Relaxed crystal structures

CdGa4P4S (R3m), relaxed in r2SCAN:
{"group": "R3m", "cell": {"a": 3.885, "c": 48.454}, "sites": [["Cd", "3a", 0, 0, 0], ["Ga", "3a", 0, 0, 0.1969], ["Ga", "3a", 0, 0, 0.4007], ["Ga", "3a", 0, 0, 0.5947], ["Ga", "3a", 0, 0, 0.7988], ["P", "3a", 0, 0, 0.0516], ["P", "3a", 0, 0, 0.2459], ["P", "3a", 0, 0, 0.4497], ["P", "3a", 0, 0, 0.8478], ["S", "3a", 0, 0, 0.6421]]}

HgGa4P4Se (R3m), relaxed in r2SCAN:
{"group": "R3m", "cell": {"a": 3.904, "c": 49.27}, "sites": [["Hg", "3a", 0, 0, 0], ["Ga", "3a", 0, 0, 0.1919], ["Ga", "3a", 0, 0, 0.398], ["Ga", "3a", 0, 0, 0.5885], ["Ga", "3a", 0, 0, 0.795], ["P", "3a", 0, 0, 0.0494], ["P", "3a", 0, 0, 0.2399], ["P", "3a", 0, 0, 0.4461], ["P", "3a", 0, 0, 0.843], ["Se", "3a", 0, 0, 0.6374]]}
